Relaxed crystal structures

Hg3(SeO4)(TeO3)2 (P21), relaxed in r2SCAN+rVV10:
{"group": "P2_1", "cell": {"a": 8.344, "b": 5.428, "c": 11.231, "beta": 109.59}, "sites": [["Hg", "2a", 0.0081, -0.0049, 0.3709], ["Hg", "2a", 0.0113, 0.026, 0.8858], ["Hg", "2a", 0.3051, 1, 0.6988], ["Te", "2a", 0.2786, 0.4853, 0.4456], ["Te", "2a", 0.3041, 0.5286, 0.9465], ["Se", "2a", 0.3514, 1.0073, 0.2154], ["O", "2a", 0.0861, 0.3758, 0.3123], ["O", "2a", 0.1209, 0.6634, 0.9868], ["O", "2a", 0.147, 0.6879, 0.5161], ["O", "2a", 0.1636, 0.3323, 0.8097], ["O", "2a", 0.2235, 0.8368, 0.2676], ["O", "2a", 0.2623, 0.1908, 0.5314], ["O", "2a", 0.243, 0.1867, 0.0978], ["O", "2a", 0.3217, 0.8235, 0.8638], ["O", "2a", 0.4689, 0.1809, 0.334], ["O", "2a", 0.4761, 0.8221, 0.1689]]}

TeO2 (Pbca), relaxed in r2SCAN+rVV10:
{"group": "Pbca", "cell": {"a": 12.158, "b": 5.359, "c": 5.611}, "sites": [["Te", "8c", 0.1177, 0.0205, 0.377], ["O", "8c", 0.0285, 0.639, 0.1697], ["O", "8c", 0.1666, 0.2137, 0.0808]]}

HgTeO3 (P21), relaxed in r2SCAN+rVV10:
{"group": "P2_1", "cell": {"a": 8.439, "b": 5.474, "c": 10.863, "beta": 108.86}, "sites": [["Hg", "2a", -0.0088, 0.995, 0.3668], ["Hg", "2a", -0.0065, 0.0359, 0.8858], ["Hg", "2a", 0.3124, -0.0293, 0.6957], ["Te", "2a", 0.2712, 0.4941, 0.4427], ["Te", "2a", 0.3144, 0.4895, 0.9551], ["Te", "2a", 0.3553, 0.9945, 0.2083], ["O", "2a", 0.0759, 0.3711, 0.316], ["O", "2a", 0.153, 0.6931, 0.9867], ["O", "2a", 0.1442, 0.7135, 0.5144], ["O", "2a", 0.1798, 0.2947, 0.8189], ["O", "2a", 0.1938, 0.8391, 0.268], ["O", "2a", 0.2531, 0.2584, 0.5662], ["O", "2a", 0.2183, 0.2161, 0.0832], ["O", "2a", 0.3806, 0.7173, 0.8442], ["O", "2a", 0.4389, 0.212, 0.3458]]}

TeO2 (P212121), relaxed in r2SCAN+rVV10:
{"group": "P2_12_12_1", "cell": {"a": 4.823, "b": 8.66, "c": 4.35}, "sites": [["Te", "4a", 0.9753, 0.1014, 0.1288], ["O", "4a", 0.7629, 0.2786, 0.1805], ["O", "4a", 0.858, 0.0396, 0.7266]]}

HgTe2O5 (P21), relaxed in r2SCAN+rVV10:
{"group": "P2_1", "cell": {"a": 9.344, "b": 5.381, "c": 5.017, "beta": 95.62}, "sites": [["Hg", "2a", 0.0252, 0, 0.7642], ["Te", "2a", 0.2586, 0.5006, 0.8403], ["Te", "2a", 0.3584, -0.0009, 0.31], ["O", "2a", 0.1047, 0.382, 0.6151], ["O", "2a", 0.1464, 0.7179, 0.0333], ["O", "2a", 0.2496, 0.8696, 0.5722], ["O", "2a", 0.2152, 0.2296, 0.0953], ["O", "2a", 0.4338, 0.2718, 0.504]]}

Te3SeO8 (P21), relaxed in r2SCAN+rVV10:
{"group": "P2_1", "cell": {"a": 4.562, "b": 5.014, "c": 14.977, "beta": 89.5}, "sites": [["Se", "2a", 0.2385, 0.585, 0.0637], ["Te", "2a", 0.7328, 0.9894, 0.1807], ["Te", "2a", 0.2813, 0.4865, 0.3103], ["Te", "2a", 0.7733, 0.0443, 0.4358], ["O", "2a", -0.0264, 0.6295, 0.1449], ["O", "2a", 0.1083, 0.7157, 0.9709], ["O", "2a", 0.6042, 0.773, 0.2772], ["O", "2a", 0.4485, 0.8898, 0.0932], ["O", "2a", 0.5391, 0.3979, 0.4037], ["O", "2a", 0.4257, 0.2735, 0.216], ["O", "2a", 0.9117, 0.2482, 0.5328], ["O", "2a", 0.0409, 0.136, 0.3439]]}

Te3SeO8 (P21), relaxed in HSE06+D3:
{"group": "P2_1", "cell": {"a": 4.645, "b": 4.923, "c": 14.865, "beta": 89.81}, "sites": [["Se", "2a", 0.2378, 0.585, 0.0635], ["Te", "2a", 0.7296, 0.9884, 0.1817], ["Te", "2a", 0.2814, 0.4859, 0.31], ["Te", "2a", 0.7742, 0.0429, 0.4365], ["O", "2a", -0.0106, 0.6413, 0.1465], ["O", "2a", 0.113, 0.7231, 0.9712], ["O", "2a", 0.611, 0.7609, 0.2766], ["O", "2a", 0.4651, 0.8768, 0.0916], ["O", "2a", 0.5219, 0.3871, 0.4056], ["O", "2a", 0.4142, 0.2602, 0.2175], ["O", "2a", 0.9066, 0.2549, 0.5327], ["O", "2a", 0.0223, 0.1474, 0.3429]]}

TeSeO4 (P21), relaxed in r2SCAN+rVV10:
{"group": "P2_1", "cell": {"a": 4.514, "b": 5.111, "c": 14.692, "beta": 89.64}, "sites": [["Se", "2a", 0.2424, 0.585, 0.0687], ["Te", "2a", 0.7569, 0.9614, 0.1873], ["Se", "2a", 0.2871, 0.4233, 0.3177], ["Te", "2a", 0.7818, -0.0012, 0.4348], ["O", "2a", 0.9575, 0.6165, 0.1492], ["O", "2a", 0.1154, 0.7119, 0.9744], ["O", "2a", 0.6274, 0.7885, 0.2914], ["O", "2a", 0.4345, 0.8831, 0.1056], ["O", "2a", 0.5278, 0.3727, 0.4037], ["O", "2a", 0.4345, 0.2867, 0.2248], ["O", "2a", 0.9211, 0.2249, 0.5317], ["O", "2a", 0.0556, 0.1209, 0.343]]}

TeSeO4 (P21), relaxed in r2SCAN+rVV10:
{"group": "P2_1", "cell": {"a": 5.024, "b": 7.435, "c": 4.527, "beta": 92.09}, "sites": [["Te", "2a", 0.9752, 0.3785, 0.9833], ["Se", "2a", 0.4235, 0.637, 0.5377], ["O", "2a", 0.7759, 0.57, 0.8415], ["O", "2a", 0.3708, 0.7998, 0.796], ["O", "2a", 0.2782, 0.4467, 0.6538], ["O", "2a", 0.114, 0.6943, 0.3042]]}

TeSeO4 (P21), relaxed in r2SCAN+rVV10:
{"group": "P2_1", "cell": {"a": 4.966, "b": 4.66, "c": 14.617, "beta": 89.67}, "sites": [["Se", "2a", 0.249, 0.585, 0.0637], ["Te", "2a", 0.7518, 0.9861, 0.1871], ["Se", "2a", 0.3316, 0.4804, 0.3037], ["Te", "2a", 0.7929, 0.0123, 0.4374], ["O", "2a", 0.0286, 0.6649, 0.1535], ["O", "2a", 0.1466, 0.764, 0.9733], ["O", "2a", 0.6333, 0.7133, 0.2789], ["O", "2a", 0.5122, 0.8421, 0.0929], ["O", "2a", 0.4662, 0.3544, 0.3999], ["O", "2a", 0.3949, 0.2336, 0.2209], ["O", "2a", 0.8676, 0.3194, 0.5211], ["O", "2a", 0.9661, 0.136, 0.3316]]}

TeSeO4 (P21), relaxed in HSE06+D3:
{"group": "P2_1", "cell": {"a": 4.571, "b": 5.038, "c": 14.627, "beta": 89.37}, "sites": [["Se", "2a", 0.239, 0.585, 0.069], ["Te", "2a", 0.7495, 0.9623, 0.1875], ["Se", "2a", 0.2842, 0.4285, 0.3177], ["Te", "2a", 0.783, 0.0082, 0.4357], ["O", "2a", 0.9627, 0.6232, 0.1499], ["O", "2a", 0.1191, 0.7157, 0.975], ["O", "2a", 0.6258, 0.787, 0.2915], ["O", "2a", 0.4399, 0.8759, 0.1052], ["O", "2a", 0.5104, 0.3688, 0.4053], ["O", "2a", 0.4293, 0.2854, 0.2261], ["O", "2a", 0.9134, 0.2417, 0.5306], ["O", "2a", 0.0397, 0.1385, 0.342]]}
